Relaxed surfaces of Ge3Zn3Ga6Al4P16 (P-43n)

Miller indices refer to the conventional cell with roughly a = 10.9 Å. A slab's termination, or an adsorbate's site, needn't be the most stable one. Unless it was free, the lattice is the bulk crystal's, which may come from another functional.

A (320) slab (32 Al, 48 Ga, 24 Ge, 128 P and 24 Zn atoms), relaxed in r2SCAN+rVV10 with the first 96 atoms held:
256
Lattice="10.866 0 0 0 39.1779 0 0 0 25.6263" pbc="T T F"
Al 2.72 2.256 10.741
Al 8.153 2.265 10.743
Ge 0 12.055 10.742
Ga 5.433 12.05 10.735
Al 2.713 21.848 10.746
Al 8.146 21.85 10.737
Ga 0 31.648 10.748
Zn 5.433 31.644 10.742
P 4.087 4.138 11.138
P 9.51 4.147 11.119
P 1.346 13.919 11.112
P 6.789 13.938 11.122
P 4.087 23.726 11.137
P 9.52 23.734 11.098
P 1.374 33.523 11.136
P 6.807 33.524 11.136
Ga 2.725 6.027 11.495
Ga 8.141 6.027 11.495
Zn 0 15.822 11.495
Ga 5.433 15.829 11.491
Zn 2.716 25.616 11.495
Zn 8.149 25.616 11.495
Zn 0 35.411 11.495
Ga 5.433 35.404 11.5
P 4.087 7.917 11.852
P 9.51 7.908 11.871
P 1.374 17.709 11.855
P 6.807 17.709 11.854
P 4.087 27.506 11.853
P 9.52 27.498 11.892
P 1.346 37.314 11.878
P 6.789 37.295 11.868
Ge 0 0 12.248
Al 2.72 9.799 12.249
Al 8.153 9.79 12.248
Ga 0 19.584 12.242
Zn 5.433 19.589 12.248
Al 2.713 29.384 12.244
Ga 5.433 0.005 12.255
Al 8.146 29.382 12.253
P 1.346 1.865 12.619
P 6.779 1.903 12.627
P 4.077 11.681 12.626
P 9.52 11.68 12.605
P 1.356 21.472 12.628
P 6.779 21.493 12.627
P 4.059 31.284 12.629
P 9.492 31.284 12.628
Ga 0 3.76 13.006
Ge 5.433 3.767 13.002
Ga 2.708 13.562 13.002
Ga 8.158 13.562 13.002
Ga 0 23.363 12.997
Ge 5.433 23.356 13.002
Ge 2.716 33.15 13.002
Ge 8.149 33.15 13.002
P 6.779 5.631 13.377
P 1.356 5.651 13.375
P 4.077 15.442 13.378
P 9.52 15.443 13.399
P 6.779 25.22 13.377
P 1.346 25.258 13.385
P 4.059 35.017 13.375
P 9.492 35.017 13.375
Ga 5.433 27.119 13.749
Ga 0 7.539 13.762
Zn 5.433 7.534 13.755
Al 2.72 17.324 13.754
Al 8.153 17.333 13.756
Ge 0 27.123 13.755
Al 2.713 36.917 13.76
Al 8.146 36.919 13.751
P 1.374 9.414 14.149
P 6.807 9.415 14.149
P 9.51 19.215 14.133
P 1.346 28.987 14.126
P 6.789 29.006 14.135
P 9.52 38.803 14.112
P 4.087 19.206 14.151
P 4.087 38.795 14.151
Zn 2.716 1.507 14.509
Zn 8.149 1.507 14.509
Zn 0 11.301 14.509
Ga 5.433 11.295 14.513
Ga 2.725 21.096 14.509
Ga 8.141 21.096 14.509
Zn 0 30.89 14.509
Ga 5.433 30.897 14.504
P 4.087 3.397 14.867
P 9.52 3.389 14.905
P 1.346 13.204 14.891
P 6.789 13.186 14.882
P 4.087 22.985 14.866
P 9.51 22.976 14.885
P 1.374 32.778 14.868
P 6.807 32.777 14.868
Ge 7.524 3.564 6.784
P 4.235 4.784 7.115
P 1.539 14.872 7.128
P 4.308 24.661 7.135
P 9.474 4.813 7.201
P 6.878 14.579 7.175
P 9.629 24.395 7.281
P 1.486 34.204 7.256
P 6.878 34.184 7.26
Ge 6.15 12.408 7.507
Ga 8.988 22.036 7.549
Ge 3.512 2.679 7.627
Ga 0.794 31.956 7.644
Ge 6.125 32.016 7.628
Ga 10.863 13.46 7.747
Ga 2.732 23.29 7.733
P 9.718 8.683 7.779
P 9.57 28.298 7.846
P 6.848 38.102 7.832
P 4.292 8.566 7.935
P 7.016 18.42 7.947
P 1.456 18.592 7.898
P 4.116 28.417 7.938
P 1.53 37.884 7.864
Al 8.543 6.743 8.05
Al 3.117 6.552 8.116
Zn 5.795 16.417 8.102
Ga 0.317 16.624 8.133
Al 8.492 26.28 8.116
Al 3.043 26.393 8.129
Ga 5.79 36.064 8.117
Ge 0.354 35.969 8.172
Zn 10.685 20.247 8.375
Ga 2.615 30.259 8.458
Ga 5.505 0.713 8.592
Zn 8.235 10.191 8.607
Ga 8.231 30.058 8.622
P 1.434 2.603 8.75
P 4.122 12.429 8.747
P 6.844 22.19 8.74
Zn 0.401 0.485 8.805
P 6.879 2.583 8.826
Zn 3.081 10.328 8.814
P 4.131 32.029 8.806
P 9.57 31.972 8.794
P 9.376 12.35 8.939
Ga 5.796 20.117 8.861
P 1.229 22.2 8.919
Ga 10.798 4.459 9.146
Zn 5.453 4.472 9.207
Al 2.736 14.291 9.2
Al 8.032 14.348 9.168
Ga 5.476 24.076 9.238
Ge 10.818 24.181 9.226
Al 2.778 33.908 9.226
Al 8.184 33.871 9.191
P 1.321 6.358 9.583
P 6.789 6.4 9.583
P 4.011 16.241 9.591
P 9.464 16.201 9.616
P 1.302 26.035 9.614
P 6.718 26.035 9.59
P 4.072 35.8 9.64
P 9.461 35.805 9.593
Ge 5.403 8.25 9.94
Ga 10.781 8.287 9.87
Ge 2.621 18.119 9.906
Ge 5.348 27.943 9.924
Ga 10.761 27.966 9.907
Ga 2.68 37.673 9.948
Ga 8.054 37.738 9.886
Ge 8.124 18.09 9.958
P 9.521 0.367 10.348
P 1.317 10.166 10.33
P 4.022 19.945 10.321
P 4.05 0.356 10.378
P 6.747 10.132 10.367
P 9.481 19.943 10.381
P 6.754 29.729 10.385
P 1.342 29.752 10.378
Al 2.732 5.246 15.245
Al 8.168 24.83 15.247
Zn 5.433 34.639 15.227
Ga 5.381 14.979 15.286
Ge 10.861 14.997 15.33
Al 2.73 24.82 15.279
Al 8.088 5.227 15.374
Ga 10.818 34.591 15.353
P 6.732 36.599 15.65
P 9.527 7.122 15.698
P 4.012 7.205 15.677
P 1.395 16.885 15.742
P 6.72 16.975 15.654
P 4.193 26.652 15.736
P 9.575 26.703 15.69
P 1.46 36.43 15.725
Ge 5.455 38.532 16.045
Ge 8.127 9.03 16.089
Ge 2.674 9.074 16.075
Ga 10.83 18.804 16.135
Ge 5.377 18.893 16.083
Ga 2.712 28.519 16.078
Ga 8.178 28.662 16.091
Ga 10.863 38.312 16.088
P 1.232 1.089 16.277
P 3.92 10.995 16.35
P 9.28 11.004 16.317
P 1.197 20.773 16.341
P 6.613 20.839 16.338
P 3.973 30.473 16.277
P 6.662 1.303 16.446
P 9.414 30.626 16.453
Ge 10.805 2.962 16.824
Al 2.586 12.921 16.845
Ga 10.731 22.739 16.844
Al 2.639 32.342 16.835
Ga 5.301 3.347 16.86
Al 7.98 12.978 16.91
Zn 5.214 22.768 16.904
Al 8.051 32.669 16.865
Ga 8.504 36.311 17.138
P 1.647 4.558 17.245
Ga 5.793 7.024 17.177
P 7.068 24.234 17.25
P 4.379 33.93 17.221
Zn 0.438 6.905 17.305
P 4.377 14.431 17.325
Zn 8.196 17.488 17.315
P 1.663 24.187 17.294
Zn 0.52 26.398 17.293
Ga 3.283 36.171 17.306
P 6.884 4.996 17.385
P 9.951 14.34 17.414
Zn 3.254 16.662 17.353
Ga 6.021 26.526 17.355
P 9.629 34.318 17.361
Al 2.964 1.099 17.748
Ga 0.226 10.778 17.706
Al 8.527 0.918 17.794
Zn 5.736 10.957 17.817
Al 2.988 20.759 17.798
Al 8.388 20.806 17.828
Ge 0.402 30.276 17.794
Ga 5.681 30.475 17.808
P 6.894 8.885 18.035
P 4.264 38.229 18.039
P 1.516 8.844 18.072
P 4.229 18.717 18.074
P 1.533 28.289 18.108
P 9.62 38.068 18.073
P 9.673 18.881 18.239
P 6.987 28.479 18.166
P 0.68 12.991 18.34
P 3.331 3.371 18.371
P 6.077 13.241 18.421
P 3.318 23.014 18.432
P 8.787 23.08 18.403
P 6.072 32.745 18.39
P 9.471 2.814 18.636
P 1.27 32.07 18.674

A (100) slab (8 Al, 12 Ga, 6 Ge, 32 P and 6 Zn atoms), relaxed in r2SCAN+rVV10 with the first 32 atoms held:
64
Lattice="10.866 0 0 0 10.866 0 0 0 26.1666" pbc="T T F"
P 1.356 1.356 11.042
P 4.059 4.087 11.032
P 9.492 4.087 11.032
P 1.374 6.779 11.032
P 6.807 6.779 11.032
P 9.51 9.51 11.042
P 6.779 1.346 11.06
P 4.087 9.52 11.06
Ga 0 0 12.411
Ge 5.433 0 12.403
Al 2.713 2.713 12.4
Al 8.146 2.72 12.406
Zn 0 5.433 12.403
Ga 5.433 5.433 12.395
Al 2.72 8.146 12.406
Al 8.153 8.153 12.4
P 4.087 1.346 13.746
P 6.779 9.52 13.746
P 9.52 1.374 13.774
P 1.346 4.059 13.774
P 6.789 4.077 13.764
P 4.077 6.789 13.764
P 9.52 6.807 13.774
P 1.346 9.492 13.774
Zn 2.716 0 15.119
Zn 8.149 0 15.119
Ge 0 2.716 15.119
Ga 5.433 2.708 15.119
Ga 2.708 5.433 15.119
Ga 8.158 5.433 15.119
Ge 0 8.149 15.119
Ga 5.433 8.158 15.119
Zn 0 5.433 7.93
P 1.481 3.801 8.232
P 6.295 4.692 8.212
P 4.571 6.174 8.212
P 9.385 7.065 8.232
Ge 2.758 5.331 9.607
Ge 8.108 5.535 9.607
Ga 10.811 2.676 9.709
Ga 0.055 8.19 9.709
Ga 8.897 0.712 9.927
Zn 5.805 3.135 9.872
Zn 5.061 7.731 9.872
Ga 1.969 10.154 9.927
P 1.216 1.33 16.447
P 9.65 9.536 16.447
P 6.658 1.34 16.464
P 4.111 4.099 16.544
P 6.755 6.767 16.544
P 4.208 9.526 16.464
P 9.599 4.069 16.554
P 1.267 6.797 16.554
Al 8.486 2.246 17.488
Al 2.979 2.322 17.495
Al 7.887 8.544 17.495
Al 2.38 8.62 17.488
Ge 5.433 0 17.909
Ga 0 0 17.993
Ga 5.433 5.433 18.35
P 3.566 0.815 19.2
P 8.934 0.767 19.236
P 1.932 10.099 19.236
P 7.3 10.051 19.2

A (221) slab (24 Al, 36 Ga, 18 Ge, 96 P and 18 Zn atoms), relaxed in r2SCAN+rVV10 with the first 80 atoms held:
192
Lattice="15.3668 0 0 7.6834 23.0502 0 0 0 25.2611" pbc="T T F"
Ga 5.757 7.041 10.597
Ga 9.61 7.041 10.597
Ge 13.446 7.043 10.592
Zn 17.288 7.043 10.592
Ga 9.61 18.57 10.587
Zn 13.446 18.568 10.592
Ge 17.288 18.568 10.592
Ga 21.124 18.57 10.587
P 7.683 8.323 11.041
P 11.545 8.313 11.038
P 15.347 8.311 11.043
P 7.683 19.845 11.047
P 15.387 19.838 11.039
P 19.189 19.836 11.043
P 11.525 19.87 11.033
P 3.842 8.333 11.067
Ge 3.842 3.842 11.497
Al 7.683 3.837 11.501
Zn 11.525 3.842 11.497
Al 15.367 3.84 11.492
Ga 7.683 15.359 11.495
Al 11.52 15.37 11.499
Ga 15.367 15.375 11.5
Al 19.213 15.37 11.499
P 1.939 5.107 11.945
P 5.745 5.108 11.945
P 13.448 5.141 11.936
P 17.29 16.666 11.935
P 9.602 5.128 11.973
P 5.766 16.65 11.951
P 9.601 16.65 11.951
P 13.444 16.652 11.973
Zn 1.921 0.64 12.403
Ga 5.757 0.642 12.398
Ga 9.61 0.642 12.398
Ge 13.446 0.64 12.403
Zn 5.763 12.165 12.403
Ge 9.604 12.165 12.403
Ga 13.44 12.163 12.408
Ga 17.293 12.163 12.408
P 3.842 1.942 12.844
P 15.347 1.91 12.85
P 11.505 13.435 12.849
P 7.683 1.918 12.858
P 11.545 1.908 12.854
P 7.704 13.434 12.854
P 15.367 13.445 12.852
P 19.208 13.455 12.878
Ge 3.842 8.964 13.308
Al 7.683 8.962 13.303
Zn 11.525 8.964 13.308
Al 15.367 8.959 13.312
Ga 7.683 20.497 13.311
Al 11.53 20.492 13.31
Ga 15.367 20.481 13.306
Al 19.204 20.492 13.31
P 9.602 10.263 13.747
P 21.127 21.788 13.746
P 5.745 10.23 13.756
P 13.448 10.25 13.784
P 17.305 10.23 13.756
P 9.606 21.775 13.784
P 13.449 21.772 13.762
P 17.284 21.772 13.762
Ga 1.927 5.764 14.209
Zn 5.763 5.763 14.214
Ge 9.604 5.763 14.214
Ga 13.44 5.764 14.209
Ga 9.61 17.286 14.219
Ge 13.446 17.288 14.214
Zn 17.288 17.288 14.214
Ga 21.124 17.286 14.219
P 7.704 7.032 14.661
P 11.505 7.03 14.665
P 15.367 7.04 14.669
P 3.841 7.064 14.655
P 7.683 18.567 14.663
P 11.545 18.557 14.66
P 15.347 18.556 14.665
P 19.209 18.577 14.689
P 19.232 21.429 7.195
Ge 11.47 16.608 7.323
P 7.618 21.405 7.256
P 11.519 21.428 7.323
P 15.356 21.43 7.262
Ge 21.096 20.211 7.415
Zn 9.573 20.146 7.459
Ga 13.448 20.17 7.468
Ga 17.289 20.243 7.46
P 17.276 6.763 8.12
P 9.589 6.648 8.231
P 5.766 6.661 8.233
Ge 5.774 13.383 8.172
P 9.705 17.968 8.247
P 13.259 17.978 8.209
P 17.282 18.033 8.249
P 21.108 18.03 8.183
Ge 9.545 1.743 8.313
P 13.426 6.622 8.284
Zn 19.195 16.788 8.284
Al 7.732 16.862 8.297
Al 15.254 16.96 8.295
Al 11.471 5.332 8.444
Ga 7.674 5.356 8.407
Al 3.781 5.493 8.387
Ga 15.448 5.471 8.362
P 11.375 3.142 9.142
P 15.35 3.243 9.106
Ga 17.351 13.621 9.09
Zn 9.57 13.694 9.126
Ga 13.351 13.663 9.09
P 7.54 14.739 9.133
P 15.363 14.772 9.075
P 11.491 14.935 9.109
Ga 1.918 1.991 9.209
Zn 5.804 2.034 9.194
Ga 13.358 2.063 9.23
P 7.774 3.186 9.187
P 3.835 3.26 9.156
P 19.334 14.696 9.162
Al 7.653 21.738 9.612
Ge 11.54 21.754 9.619
Al 15.412 21.786 9.638
Zn 19.113 21.787 9.661
P 13.426 11.548 9.942
P 5.789 11.717 9.944
Ga 7.599 10.345 10.04
Al 11.482 10.299 9.995
Ga 15.343 10.299 9.996
P 17.29 11.512 9.959
P 9.567 11.562 9.998
P 9.571 0.105 10.084
Al 3.959 10.379 10.092
P 9.608 22.967 10.123
P 13.433 22.995 10.129
P 21.097 23.009 10.149
Al 11.58 2.789 15.148
Ga 7.764 2.515 15.23
Al 3.692 2.569 15.208
Ga 15.399 2.674 15.225
P 5.748 3.703 15.227
Al 7.686 13.98 15.232
Zn 11.526 13.997 15.238
Al 15.376 13.988 15.236
Ge 19.212 13.968 15.238
P 5.748 15.304 15.484
P 9.615 15.342 15.526
P 13.445 15.349 15.473
P 17.31 15.302 15.497
P 1.921 3.989 15.709
P 9.596 3.961 15.653
P 13.493 3.979 15.695
P 11.547 0.56 15.899
Ga 5.772 10.992 16.147
Ge 13.428 11.046 16.106
Ge 9.59 22.446 16.053
Ga 17.195 22.409 16.098
Zn 21.205 22.392 16.136
Ga 13.486 22.548 16.062
Ga 9.628 11.011 16.175
Zn 17.271 10.951 16.224
P 3.796 0.65 16.549
P 15.41 0.693 16.497
Al 11.477 8.24 16.641
P 7.705 0.71 16.692
Ga 7.693 8.248 16.671
Al 3.794 8.27 16.685
Ga 15.454 8.25 16.669
P 7.697 12.215 16.675
P 11.555 12.233 16.692
P 15.322 12.21 16.666
P 19.207 12.233 16.678
P 13.485 20.333 16.878
Zn 11.438 19.229 17.034
Al 7.682 19.258 16.991
Ge 19.242 19.255 16.974
Al 15.525 19.191 17.056
P 9.573 20.578 17.405
P 13.455 9.124 17.452
Zn 5.791 16.488 17.505
Ge 9.622 16.542 17.505
Ga 13.441 16.516 17.502
Ga 17.328 16.503 17.508
P 17.383 20.543 17.501
P 21.112 20.5 17.47
P 5.762 9.069 17.572
P 9.595 9.082 17.607
P 17.282 9.04 17.71
P 7.753 17.34 18.433
P 19.231 17.416 18.41
P 11.504 17.289 18.495
P 15.381 17.299 18.466

A (221) slab (24 Al, 36 Ga, 18 Ge, 96 P and 18 Zn atoms), relaxed in r2SCAN+rVV10 with the first 80 atoms held:
192
Lattice="15.3668 0 0 7.6834 23.0502 0 0 0 25.2611" pbc="T T F"
Ga 5.757 7.041 10.597
Ga 9.61 7.041 10.597
Ge 13.446 7.043 10.592
Zn 17.288 7.043 10.592
Ga 9.61 18.57 10.587
Zn 13.446 18.568 10.592
Ge 17.288 18.568 10.592
Ga 21.124 18.57 10.587
P 7.683 8.323 11.041
P 11.545 8.313 11.038
P 15.347 8.311 11.043
P 7.683 19.845 11.047
P 15.387 19.838 11.039
P 19.189 19.836 11.043
P 11.525 19.87 11.033
P 3.842 8.333 11.067
Ge 3.842 3.842 11.497
Al 7.683 3.837 11.501
Zn 11.525 3.842 11.497
Al 15.367 3.84 11.492
Ga 7.683 15.359 11.495
Al 11.52 15.37 11.499
Ga 15.367 15.375 11.5
Al 19.213 15.37 11.499
P 1.939 5.107 11.945
P 5.745 5.108 11.945
P 13.448 5.141 11.936
P 17.29 16.666 11.935
P 9.602 5.128 11.973
P 5.766 16.65 11.951
P 9.601 16.65 11.951
P 13.444 16.652 11.973
Zn 1.921 0.64 12.403
Ga 5.757 0.642 12.398
Ga 9.61 0.642 12.398
Ge 13.446 0.64 12.403
Zn 5.763 12.165 12.403
Ge 9.604 12.165 12.403
Ga 13.44 12.163 12.408
Ga 17.293 12.163 12.408
P 3.842 1.942 12.844
P 15.347 1.91 12.85
P 11.505 13.435 12.849
P 7.683 1.918 12.858
P 11.545 1.908 12.854
P 7.704 13.434 12.854
P 15.367 13.445 12.852
P 19.208 13.455 12.878
Ge 3.842 8.964 13.308
Al 7.683 8.962 13.303
Zn 11.525 8.964 13.308
Al 15.367 8.959 13.312
Ga 7.683 20.497 13.311
Al 11.53 20.492 13.31
Ga 15.367 20.481 13.306
Al 19.204 20.492 13.31
P 9.602 10.263 13.747
P 21.127 21.788 13.746
P 5.745 10.23 13.756
P 13.448 10.25 13.784
P 17.305 10.23 13.756
P 9.606 21.775 13.784
P 13.449 21.772 13.762
P 17.284 21.772 13.762
Ga 1.927 5.764 14.209
Zn 5.763 5.763 14.214
Ge 9.604 5.763 14.214
Ga 13.44 5.764 14.209
Ga 9.61 17.286 14.219
Ge 13.446 17.288 14.214
Zn 17.288 17.288 14.214
Ga 21.124 17.286 14.219
P 7.704 7.032 14.661
P 11.505 7.03 14.665
P 15.367 7.04 14.669
P 3.841 7.064 14.655
P 7.683 18.567 14.663
P 11.545 18.557 14.66
P 15.347 18.556 14.665
P 19.209 18.577 14.689
P 19.234 21.427 7.196
Ge 11.47 16.605 7.322
P 7.62 21.404 7.256
P 11.52 21.428 7.325
P 15.357 21.427 7.261
Ge 21.098 20.207 7.412
Zn 9.575 20.145 7.458
Ga 13.449 20.168 7.469
Ga 17.291 20.24 7.458
P 17.276 6.76 8.121
P 9.59 6.648 8.23
P 5.767 6.66 8.233
Ge 5.774 13.382 8.173
P 9.707 17.967 8.247
P 13.258 17.976 8.209
P 17.282 18.031 8.248
P 21.11 18.029 8.184
Ge 9.545 1.742 8.313
P 13.427 6.619 8.285
Zn 19.196 16.787 8.286
Al 7.735 16.861 8.296
Al 15.254 16.958 8.294
Al 11.47 5.33 8.446
Ga 7.676 5.356 8.406
Al 3.783 5.491 8.386
Ga 15.449 5.469 8.365
P 11.376 3.138 9.142
P 15.351 3.241 9.107
Ga 17.35 13.62 9.087
Zn 9.569 13.694 9.125
Ga 13.35 13.662 9.085
P 7.539 14.739 9.133
P 15.362 14.771 9.076
P 11.49 14.933 9.109
Ga 1.921 1.991 9.21
Zn 5.807 2.034 9.192
Ga 13.359 2.061 9.228
P 7.776 3.187 9.186
P 3.837 3.259 9.155
P 19.334 14.695 9.162
Al 7.654 21.738 9.611
Ge 11.544 21.754 9.621
Al 15.414 21.785 9.637
Zn 19.114 21.786 9.659
P 13.426 11.549 9.944
P 5.789 11.717 9.944
Ga 7.599 10.344 10.039
Al 11.482 10.299 9.995
Ga 15.343 10.299 9.993
P 17.289 11.513 9.96
P 9.567 11.562 9.998
P 9.573 0.105 10.083
Al 3.958 10.38 10.093
P 9.609 22.966 10.124
P 13.435 22.996 10.128
P 21.1 23.008 10.149
Ga 7.759 2.526 15.231
Al 3.697 2.574 15.208
Ga 15.392 2.747 15.205
Al 11.563 2.786 15.153
P 5.746 3.712 15.244
Al 7.687 13.981 15.232
Zn 11.524 13.999 15.238
Al 15.374 13.989 15.234
Ge 19.212 13.97 15.238
P 5.749 15.303 15.483
P 9.613 15.342 15.53
P 13.442 15.348 15.472
P 17.309 15.301 15.497
P 1.929 3.995 15.713
P 9.59 3.968 15.657
P 13.472 3.985 15.701
P 11.5 0.576 15.945
Ga 5.773 10.99 16.147
Ge 13.424 11.044 16.104
Ge 9.63 22.433 16.062
Ga 17.17 22.417 16.106
Zn 21.138 22.384 16.111
Ga 13.471 22.554 16.069
Zn 17.27 10.946 16.227
Ga 9.627 11.009 16.177
P 15.377 0.64 16.274
P 3.799 0.664 16.565
Al 11.478 8.24 16.641
P 7.685 0.714 16.687
Ga 7.694 8.245 16.673
Ga 15.454 8.249 16.671
Al 3.795 8.27 16.685
P 7.697 12.214 16.675
P 11.553 12.233 16.691
P 15.321 12.207 16.661
P 19.207 12.231 16.674
P 13.469 20.356 16.922
Zn 11.435 19.238 17.041
Al 15.497 19.194 17.045
Ge 19.209 19.248 16.98
Al 7.674 19.253 16.993
P 21.091 20.485 17.427
P 9.564 20.572 17.41
P 13.455 9.124 17.453
Zn 5.787 16.49 17.502
Ge 9.622 16.545 17.506
Ga 13.432 16.515 17.502
Ga 17.31 16.503 17.509
P 17.356 20.539 17.499
P 5.763 9.068 17.573
P 9.595 9.08 17.608
P 17.283 9.037 17.712
P 7.749 17.34 18.432
P 19.221 17.404 18.406
P 11.498 17.29 18.498
P 15.368 17.303 18.464
